Relaxed structures from a DFT study of Al substituting for Si at the (112)[1-10] symmetric tilt grain boundary in C11b MoSi2

They can include metastable forms and reference structures, such as a clean host or a free molecule. Learned potentials proposed many of the starting structures, and made any amorphous part.

A slab (AlMo56Si111), relaxed in r2SCAN with the first 20 atoms held:
168
Lattice="9.056 0 0 4.528 9.0347 0 0 0 40.27" pbc="T T F"
Si 5.659 2.78 17.809
Si 10.187 2.78 17.809
Si 5.659 7.297 17.809
Si 10.187 7.297 17.809
Si 3.395 4.061 18.023
Si 7.923 4.061 18.023
Si 7.923 8.578 18.023
Si 12.451 8.578 18.023
Mo 1.131 0.563 19.155
Mo 5.659 0.563 19.155
Mo 5.659 5.081 19.155
Mo 10.187 5.081 19.155
Si 3.395 4.065 20.284
Si 7.923 4.065 20.284
Si 7.923 8.582 20.284
Si 12.451 8.582 20.284
Si 5.659 2.782 20.499
Si 10.187 2.782 20.499
Si 5.659 7.3 20.499
Si 10.187 7.3 20.499
Si 3.395 2.139 6.498
Si 7.923 2.139 6.498
Si 3.395 6.656 6.498
Si 7.923 6.656 6.498
Mo 5.659 2.809 7.292
Mo 10.187 2.809 7.292
Mo 5.659 7.326 7.292
Mo 10.187 7.326 7.292
Si 3.396 3.993 7.931
Si 7.923 3.993 7.931
Si 7.924 8.511 7.931
Si 12.452 8.511 7.931
Si 1.131 0.597 8.425
Si 5.659 0.597 8.425
Si 5.659 5.114 8.425
Si 10.187 5.114 8.425
Mo 3.395 1.732 9.191
Mo 7.923 1.732 9.191
Mo 3.395 6.249 9.191
Mo 7.923 6.249 9.191
Si 5.659 2.846 9.805
Si 10.187 2.846 9.805
Si 5.66 7.363 9.805
Si 10.188 7.363 9.805
Si 3.395 3.993 10.471
Si 7.923 3.993 10.471
Si 7.923 8.511 10.471
Si 12.451 8.511 10.471
Mo 1.131 0.601 11.131
Mo 5.659 0.601 11.131
Mo 5.659 5.118 11.131
Mo 10.187 5.118 11.131
Si 3.395 1.725 11.763
Si 7.923 1.725 11.763
Si 3.395 6.242 11.763
Si 7.923 6.242 11.763
Si 5.659 2.868 12.448
Si 10.187 2.868 12.448
Si 5.659 7.385 12.448
Si 10.187 7.385 12.448
Mo 3.395 3.997 13.073
Mo 7.923 3.997 13.073
Mo 7.923 8.514 13.073
Mo 12.451 8.514 13.073
Si 1.131 0.598 13.729
Si 5.659 0.598 13.729
Si 5.659 5.115 13.729
Si 10.187 5.115 13.729
Si 3.395 1.743 14.412
Si 7.923 1.743 14.412
Si 3.395 6.26 14.412
Si 7.923 6.26 14.412
Mo 5.659 2.866 15.064
Mo 10.187 2.866 15.064
Mo 5.659 7.384 15.064
Mo 10.187 7.384 15.064
Si 3.395 4.001 15.598
Si 7.923 4.001 15.598
Si 7.923 8.518 15.598
Si 12.451 8.518 15.598
Si 1.131 0.605 16.403
Si 5.659 0.605 16.403
Si 5.659 5.122 16.402
Si 10.187 5.122 16.402
Mo 3.395 1.738 16.955
Mo 7.923 1.738 16.955
Mo 3.395 6.256 16.955
Mo 7.923 6.256 16.955
Mo 3.395 1.741 21.353
Mo 7.923 1.741 21.353
Mo 3.395 6.258 21.353
Mo 7.923 6.258 21.353
Si 1.131 0.606 21.904
Si 5.659 0.606 21.904
Si 5.659 5.124 21.904
Si 10.187 5.124 21.904
Si 3.395 4.003 22.71
Si 7.923 4.003 22.709
Si 7.923 8.521 22.71
Si 12.451 8.52 22.709
Mo 5.659 2.867 23.243
Mo 10.186 2.867 23.243
Mo 5.659 7.385 23.243
Mo 10.187 7.385 23.243
Si 3.395 1.747 23.898
Si 7.923 1.746 23.896
Si 3.395 6.264 23.897
Si 7.923 6.265 23.897
Si 1.131 0.599 24.576
Si 5.658 0.599 24.576
Si 5.658 5.116 24.573
Si 10.187 5.116 24.573
Mo 3.395 3.999 25.236
Mo 7.923 3.999 25.236
Mo 7.923 8.517 25.236
Mo 12.451 8.516 25.235
Si 5.658 2.876 25.862
Si 10.188 2.876 25.862
Si 5.659 7.394 25.861
Si 10.187 7.394 25.861
Si 7.923 1.727 26.545
Si 3.395 6.245 26.546
Si 7.923 6.246 26.543
Si 3.395 1.73 26.553
Mo 1.128 0.607 27.173
Mo 5.661 0.607 27.173
Mo 5.659 5.126 27.172
Mo 10.186 5.126 27.172
Si 3.395 3.998 27.847
Si 7.923 3.998 27.837
Si 7.923 8.519 27.844
Si 12.451 8.517 27.838
Si 5.657 2.852 28.505
Si 10.188 2.852 28.505
Si 5.66 7.373 28.499
Si 10.185 7.373 28.499
Mo 3.395 1.731 29.118
Mo 7.923 1.726 29.135
Mo 3.395 6.245 29.134
Mo 7.923 6.249 29.135
Si 1.147 0.614 29.806
Si 5.643 0.614 29.806
Si 5.654 5.116 29.787
Si 10.192 5.116 29.787
Si 3.395 3.96 30.505
Si 7.923 3.966 30.461
Si 7.923 8.498 30.494
Si 12.451 8.497 30.458
Mo 5.682 2.873 31.076
Mo 10.163 2.873 31.076
Mo 5.655 7.374 31.067
Mo 10.19 7.374 31.067
Si 7.923 1.715 31.838
Si 7.923 6.204 31.804
Si 3.395 6.264 31.833
Al 3.395 1.721 31.956
Si 1.145 0.575 32.346
Si 5.645 0.575 32.346
Si 5.675 5.137 32.331
Si 10.171 5.137 32.331
Mo 7.923 3.927 32.977
Mo 3.395 4.074 33.012
Mo 7.923 8.333 33.013
Mo 12.451 8.464 32.969
Si 5.628 3.28 33.748
Si 10.217 3.28 33.748
Si 5.63 7.727 33.758
Si 10.215 7.728 33.758

A slab (AlMo56Si111), relaxed in r2SCAN with the first 20 atoms held:
168
Lattice="9.056 0 0 4.528 9.0347 0 0 0 40.27" pbc="T T F"
Si 5.659 2.78 17.809
Si 10.187 2.78 17.809
Si 5.659 7.297 17.809
Si 10.187 7.297 17.809
Si 3.395 4.061 18.023
Si 7.923 4.061 18.023
Si 7.923 8.578 18.023
Si 12.451 8.578 18.023
Mo 1.131 0.563 19.155
Mo 5.659 0.563 19.155
Mo 5.659 5.081 19.155
Mo 10.187 5.081 19.155
Si 3.395 4.065 20.284
Si 7.923 4.065 20.284
Si 7.923 8.582 20.284
Si 12.451 8.582 20.284
Si 5.659 2.782 20.499
Si 10.187 2.782 20.499
Si 5.659 7.3 20.499
Si 10.187 7.3 20.499
Si 3.392 2.056 6.524
Si 7.92 2.05 6.538
Si 3.391 6.637 6.508
Si 7.92 6.695 6.48
Mo 5.633 2.761 7.267
Mo 10.207 2.762 7.267
Mo 5.652 7.318 7.298
Mo 10.187 7.319 7.298
Al 7.92 4.103 7.775
Si 3.392 3.964 7.913
Si 7.919 8.51 7.947
Si 12.448 8.503 7.919
Si 1.123 0.578 8.43
Si 5.661 0.578 8.431
Si 5.653 5.092 8.442
Si 10.187 5.092 8.441
Mo 3.392 1.721 9.195
Mo 7.92 1.693 9.195
Mo 3.392 6.234 9.189
Mo 7.92 6.284 9.217
Si 5.673 2.838 9.783
Si 10.167 2.839 9.783
Si 5.654 7.362 9.809
Si 10.187 7.362 9.81
Si 7.92 4.004 10.426
Si 3.392 3.982 10.466
Si 7.92 8.507 10.483
Si 12.448 8.514 10.463
Mo 1.13 0.599 11.138
Mo 5.655 0.598 11.138
Mo 5.651 5.114 11.131
Mo 10.19 5.114 11.131
Si 3.393 1.722 11.764
Si 7.92 1.726 11.76
Si 3.393 6.239 11.761
Si 7.921 6.236 11.769
Si 5.658 2.865 12.441
Si 10.184 2.865 12.441
Si 5.655 7.383 12.45
Si 10.186 7.383 12.45
Mo 3.393 3.993 13.075
Mo 7.921 3.995 13.068
Mo 7.921 8.511 13.081
Mo 12.449 8.511 13.076
Si 1.129 0.598 13.729
Si 5.658 0.598 13.729
Si 5.656 5.111 13.729
Si 10.186 5.111 13.729
Si 3.393 1.742 14.412
Si 7.921 1.742 14.411
Si 3.393 6.259 14.411
Si 7.921 6.258 14.412
Mo 5.658 2.865 15.066
Mo 10.185 2.865 15.066
Mo 5.657 7.382 15.067
Mo 10.185 7.382 15.067
Si 3.394 4 15.598
Si 7.921 4 15.595
Si 7.922 8.518 15.6
Si 12.45 8.518 15.598
Si 1.13 0.604 16.401
Si 5.659 0.604 16.401
Si 5.658 5.121 16.401
Si 10.186 5.121 16.401
Mo 3.394 1.738 16.957
Mo 7.922 1.738 16.956
Mo 3.394 6.256 16.956
Mo 7.922 6.255 16.956
Mo 3.395 1.74 21.355
Mo 7.923 1.74 21.355
Mo 3.395 6.258 21.355
Mo 7.923 6.258 21.355
Si 1.131 0.606 21.902
Si 5.659 0.606 21.902
Si 5.659 5.123 21.902
Si 10.187 5.123 21.902
Si 3.394 4.003 22.71
Si 7.922 4.003 22.71
Si 7.922 8.52 22.71
Si 12.45 8.52 22.71
Mo 5.658 2.867 23.246
Mo 10.186 2.867 23.246
Mo 5.658 7.385 23.246
Mo 10.186 7.385 23.246
Si 3.394 1.747 23.897
Si 7.922 1.747 23.897
Si 3.394 6.264 23.897
Si 7.922 6.264 23.897
Si 1.13 0.598 24.573
Si 5.658 0.598 24.573
Si 5.658 5.116 24.573
Si 10.186 5.116 24.573
Mo 3.394 3.999 25.239
Mo 7.922 3.999 25.239
Mo 7.922 8.517 25.239
Mo 12.45 8.517 25.239
Si 5.658 2.876 25.86
Si 10.186 2.876 25.86
Si 5.658 7.393 25.86
Si 10.186 7.393 25.86
Si 3.394 1.728 26.546
Si 7.922 1.728 26.546
Si 3.394 6.246 26.546
Si 7.922 6.246 26.546
Mo 1.13 0.608 27.176
Mo 5.658 0.608 27.176
Mo 5.658 5.126 27.176
Mo 10.186 5.126 27.176
Si 3.394 4.001 27.838
Si 7.922 4.001 27.838
Si 7.922 8.518 27.838
Si 12.45 8.518 27.838
Si 5.658 2.853 28.502
Si 10.185 2.853 28.502
Si 5.658 7.37 28.502
Si 10.185 7.37 28.502
Mo 3.394 1.731 29.14
Mo 7.921 1.731 29.14
Mo 3.394 6.248 29.14
Mo 7.921 6.248 29.14
Si 1.129 0.605 29.79
Si 5.658 0.605 29.79
Si 5.658 5.123 29.79
Si 10.185 5.123 29.79
Si 3.393 3.977 30.468
Si 7.921 3.977 30.468
Si 7.921 8.494 30.468
Si 12.45 8.494 30.468
Mo 5.657 2.862 31.075
Mo 10.185 2.862 31.075
Mo 5.657 7.379 31.075
Mo 10.185 7.379 31.075
Si 3.393 1.729 31.846
Si 7.921 1.729 31.846
Si 3.393 6.246 31.846
Si 7.921 6.246 31.846
Si 1.129 0.606 32.334
Si 5.657 0.606 32.334
Si 5.657 5.123 32.334
Si 10.185 5.123 32.334
Mo 3.393 3.94 32.978
Mo 7.921 3.94 32.978
Mo 7.921 8.458 32.978
Mo 12.449 8.458 32.978
Si 5.657 3.272 33.771
Si 10.185 3.272 33.771
Si 5.657 7.789 33.771
Si 10.185 7.789 33.771

A slab (AlMo56Si111), relaxed in r2SCAN with the first 20 atoms held:
168
Lattice="9.056 0 0 4.528 9.0347 0 0 0 40.27" pbc="T T F"
Si 5.659 2.78 17.809
Si 10.187 2.78 17.809
Si 5.659 7.297 17.809
Si 10.187 7.297 17.809
Si 3.395 4.061 18.023
Si 7.923 4.061 18.023
Si 7.923 8.578 18.023
Si 12.451 8.578 18.023
Mo 1.131 0.563 19.155
Mo 5.659 0.563 19.155
Mo 5.659 5.081 19.155
Mo 10.187 5.081 19.155
Si 3.395 4.065 20.284
Si 7.923 4.065 20.284
Si 7.923 8.582 20.284
Si 12.451 8.582 20.284
Si 5.659 2.782 20.499
Si 10.187 2.782 20.499
Si 5.659 7.3 20.499
Si 10.187 7.3 20.499
Si 3.393 2.139 6.498
Si 7.921 2.139 6.498
Si 3.393 6.657 6.498
Si 7.921 6.657 6.498
Mo 5.658 2.81 7.292
Mo 10.185 2.81 7.292
Mo 5.657 7.327 7.292
Mo 10.185 7.327 7.292
Si 3.394 3.994 7.931
Si 7.922 3.994 7.931
Si 7.922 8.511 7.931
Si 12.45 8.511 7.931
Si 1.129 0.598 8.425
Si 5.658 0.598 8.425
Si 5.658 5.115 8.425
Si 10.185 5.115 8.425
Mo 3.394 1.732 9.19
Mo 7.922 1.732 9.19
Mo 3.394 6.25 9.19
Mo 7.922 6.25 9.19
Si 5.658 2.847 9.805
Si 10.186 2.847 9.805
Si 5.658 7.364 9.805
Si 10.186 7.364 9.805
Si 3.394 3.994 10.47
Si 7.922 3.994 10.47
Si 7.922 8.511 10.47
Si 12.45 8.511 10.47
Mo 1.13 0.602 11.131
Mo 5.658 0.602 11.131
Mo 5.658 5.119 11.131
Mo 10.186 5.119 11.131
Si 3.394 1.725 11.763
Si 7.922 1.725 11.763
Si 3.394 6.243 11.763
Si 7.922 6.243 11.763
Si 5.658 2.868 12.448
Si 10.186 2.868 12.448
Si 5.658 7.386 12.448
Si 10.186 7.386 12.448
Mo 3.394 3.997 13.073
Mo 7.922 3.997 13.073
Mo 7.922 8.515 13.073
Mo 12.45 8.515 13.073
Si 1.13 0.598 13.729
Si 5.658 0.598 13.729
Si 5.658 5.115 13.729
Si 10.186 5.115 13.729
Si 3.394 1.743 14.412
Si 7.922 1.743 14.412
Si 3.394 6.261 14.412
Si 7.922 6.261 14.412
Mo 5.658 2.867 15.064
Mo 10.186 2.867 15.064
Mo 5.658 7.384 15.064
Mo 10.186 7.384 15.064
Si 3.394 4.001 15.598
Si 7.922 4.001 15.598
Si 7.922 8.519 15.598
Si 12.45 8.519 15.598
Si 1.131 0.605 16.403
Si 5.659 0.605 16.403
Si 5.659 5.122 16.403
Si 10.187 5.122 16.403
Mo 3.395 1.739 16.955
Mo 7.923 1.739 16.955
Mo 3.395 6.256 16.955
Mo 7.923 6.256 16.955
Mo 3.395 1.741 21.353
Mo 7.923 1.741 21.353
Mo 3.395 6.258 21.353
Mo 7.923 6.258 21.353
Si 1.131 0.606 21.904
Si 5.659 0.606 21.904
Si 5.659 5.123 21.904
Si 10.187 5.123 21.904
Si 3.395 4.003 22.71
Si 7.923 4.002 22.71
Si 7.923 8.52 22.71
Si 12.451 8.52 22.709
Mo 5.658 2.867 23.243
Mo 10.187 2.867 23.243
Mo 5.659 7.384 23.242
Mo 10.186 7.384 23.242
Si 3.395 1.746 23.897
Si 7.923 1.746 23.897
Si 3.395 6.264 23.897
Si 7.923 6.263 23.897
Si 1.131 0.599 24.575
Si 5.658 0.599 24.575
Si 5.659 5.115 24.574
Si 10.186 5.115 24.574
Mo 3.394 3.999 25.238
Mo 7.922 3.997 25.236
Mo 7.922 8.515 25.235
Mo 12.45 8.516 25.233
Si 5.659 2.875 25.866
Si 10.186 2.875 25.866
Si 5.659 7.394 25.862
Si 10.186 7.394 25.862
Si 3.394 1.728 26.546
Si 7.922 1.728 26.548
Si 3.394 6.247 26.543
Si 7.922 6.244 26.545
Mo 1.128 0.607 27.172
Mo 5.66 0.607 27.172
Mo 5.662 5.126 27.172
Mo 10.182 5.126 27.172
Si 3.394 4.005 27.847
Si 7.922 3.992 27.841
Si 7.922 8.517 27.842
Si 12.45 8.519 27.838
Si 5.642 2.854 28.522
Si 10.202 2.854 28.522
Si 5.66 7.372 28.503
Si 10.184 7.372 28.503
Mo 3.394 1.689 29.123
Mo 7.922 1.728 29.137
Mo 7.922 6.242 29.141
Mo 3.394 6.277 29.125
Si 1.129 0.597 29.794
Si 5.659 0.597 29.794
Si 5.656 5.123 29.788
Si 10.188 5.123 29.788
Al 3.394 3.991 30.469
Si 7.922 3.975 30.47
Si 7.922 8.49 30.47
Si 12.45 8.492 30.471
Mo 5.696 2.833 31.098
Mo 10.149 2.833 31.098
Mo 5.66 7.373 31.083
Mo 10.185 7.373 31.083
Si 3.394 1.746 31.846
Si 7.922 1.72 31.849
Si 7.922 6.233 31.849
Si 3.394 6.232 31.862
Si 1.131 0.599 32.339
Si 5.657 0.599 32.339
Si 5.636 5.097 32.328
Si 10.208 5.097 32.328
Mo 7.922 3.946 32.988
Mo 12.45 8.445 32.985
Mo 7.922 8.454 32.977
Mo 3.394 3.924 33.053
Si 5.676 3.252 33.781
Si 10.168 3.252 33.78
Si 5.66 7.784 33.769
Si 10.184 7.784 33.77

A slab (AlMo56Si111), relaxed in r2SCAN with the first 20 atoms held:
168
Lattice="9.056 0 0 4.528 9.0347 0 0 0 40.27" pbc="T T F"
Si 5.659 2.78 17.809
Si 10.187 2.78 17.809
Si 5.659 7.297 17.809
Si 10.187 7.297 17.809
Si 3.395 4.061 18.023
Si 7.923 4.061 18.023
Si 7.923 8.578 18.023
Si 12.451 8.578 18.023
Mo 1.131 0.563 19.155
Mo 5.659 0.563 19.155
Mo 5.659 5.081 19.155
Mo 10.187 5.081 19.155
Si 3.395 4.065 20.284
Si 7.923 4.065 20.284
Si 7.923 8.582 20.284
Si 12.451 8.582 20.284
Si 5.659 2.782 20.499
Si 10.187 2.782 20.499
Si 5.659 7.3 20.499
Si 10.187 7.3 20.499
Si 3.397 2.139 6.498
Si 7.925 2.139 6.498
Si 3.397 6.656 6.498
Si 7.925 6.656 6.498
Mo 5.661 2.809 7.292
Mo 10.189 2.809 7.292
Mo 5.661 7.327 7.292
Mo 10.189 7.327 7.292
Si 3.397 3.994 7.931
Si 7.925 3.994 7.931
Si 7.925 8.511 7.931
Si 12.453 8.511 7.931
Si 1.133 0.598 8.425
Si 5.661 0.598 8.425
Si 5.661 5.115 8.425
Si 10.189 5.115 8.425
Mo 3.397 1.732 9.191
Mo 7.925 1.732 9.191
Mo 3.397 6.249 9.191
Mo 7.925 6.249 9.191
Si 5.661 2.846 9.805
Si 10.189 2.846 9.805
Si 5.661 7.364 9.805
Si 10.189 7.364 9.805
Si 3.397 3.994 10.47
Si 7.925 3.994 10.47
Si 7.925 8.511 10.47
Si 12.453 8.511 10.47
Mo 1.133 0.601 11.131
Mo 5.661 0.601 11.131
Mo 5.661 5.119 11.131
Mo 10.189 5.119 11.131
Si 3.397 1.725 11.763
Si 7.925 1.725 11.763
Si 3.397 6.242 11.763
Si 7.925 6.242 11.763
Si 5.661 2.868 12.448
Si 10.189 2.868 12.448
Si 5.661 7.385 12.448
Si 10.189 7.385 12.448
Mo 3.396 3.997 13.073
Mo 7.924 3.997 13.073
Mo 7.924 8.514 13.073
Mo 12.452 8.514 13.073
Si 1.132 0.598 13.729
Si 5.66 0.598 13.729
Si 5.66 5.115 13.729
Si 10.188 5.115 13.729
Si 3.396 1.743 14.412
Si 7.924 1.743 14.412
Si 3.396 6.261 14.412
Si 7.924 6.261 14.412
Mo 5.66 2.867 15.064
Mo 10.188 2.867 15.064
Mo 5.66 7.384 15.064
Mo 10.188 7.384 15.064
Si 3.396 4.001 15.598
Si 7.924 4.001 15.598
Si 7.924 8.519 15.598
Si 12.452 8.519 15.598
Si 1.132 0.605 16.402
Si 5.66 0.605 16.402
Si 5.66 5.122 16.402
Si 10.188 5.122 16.402
Mo 3.396 1.738 16.955
Mo 7.924 1.738 16.955
Mo 3.396 6.256 16.955
Mo 7.924 6.256 16.955
Mo 3.395 1.742 21.354
Mo 7.923 1.742 21.354
Mo 3.395 6.259 21.354
Mo 7.923 6.259 21.354
Si 1.13 0.607 21.904
Si 5.658 0.607 21.904
Si 5.658 5.125 21.904
Si 10.186 5.125 21.904
Si 3.394 4.005 22.71
Si 7.922 4.005 22.71
Si 7.922 8.522 22.71
Si 12.45 8.522 22.71
Mo 5.658 2.869 23.244
Mo 10.186 2.869 23.244
Mo 5.658 7.387 23.244
Mo 10.186 7.387 23.244
Si 3.394 1.749 23.897
Si 7.922 1.749 23.897
Si 3.394 6.266 23.898
Si 7.922 6.266 23.898
Si 1.13 0.602 24.576
Si 5.658 0.601 24.574
Si 5.658 5.118 24.573
Si 10.186 5.119 24.574
Mo 3.394 4.002 25.237
Mo 7.922 4.002 25.237
Mo 7.922 8.519 25.238
Mo 12.45 8.519 25.238
Si 5.658 2.879 25.861
Si 10.186 2.879 25.862
Si 5.658 7.396 25.861
Si 10.186 7.396 25.862
Si 3.393 1.732 26.547
Si 7.922 1.732 26.547
Si 3.394 6.25 26.549
Si 7.921 6.25 26.549
Mo 1.129 0.613 27.175
Mo 5.658 0.612 27.174
Mo 5.658 5.128 27.171
Mo 10.185 5.128 27.174
Si 3.393 4.004 27.84
Si 7.922 4.004 27.84
Si 7.92 8.522 27.843
Si 12.45 8.522 27.843
Si 5.657 2.855 28.501
Si 10.185 2.855 28.503
Si 5.657 7.376 28.505
Si 10.185 7.375 28.505
Mo 3.396 1.737 29.138
Mo 7.919 1.737 29.138
Mo 3.389 6.251 29.136
Mo 7.926 6.251 29.136
Si 1.129 0.614 29.812
Si 5.657 0.608 29.791
Si 5.657 5.125 29.779
Si 10.185 5.127 29.791
Si 3.395 3.986 30.47
Si 7.92 3.986 30.47
Si 7.917 8.497 30.473
Si 12.453 8.497 30.473
Mo 5.657 7.379 31.04
Mo 5.657 2.867 31.078
Mo 10.185 2.865 31.072
Mo 10.185 7.383 31.078
Si 3.363 1.728 31.847
Si 7.952 1.729 31.847
Si 3.395 6.269 31.875
Si 7.919 6.269 31.875
Si 5.657 0.607 32.331
Si 5.657 5.114 32.306
Si 10.185 5.125 32.326
Si 1.129 0.548 32.394
Mo 3.39 3.948 32.977
Mo 7.924 3.949 32.977
Mo 7.945 8.479 32.985
Mo 12.426 8.479 32.985
Si 10.184 3.252 33.749
Si 5.657 3.275 33.765
Al 5.657 7.462 33.784
Si 10.185 7.805 33.793
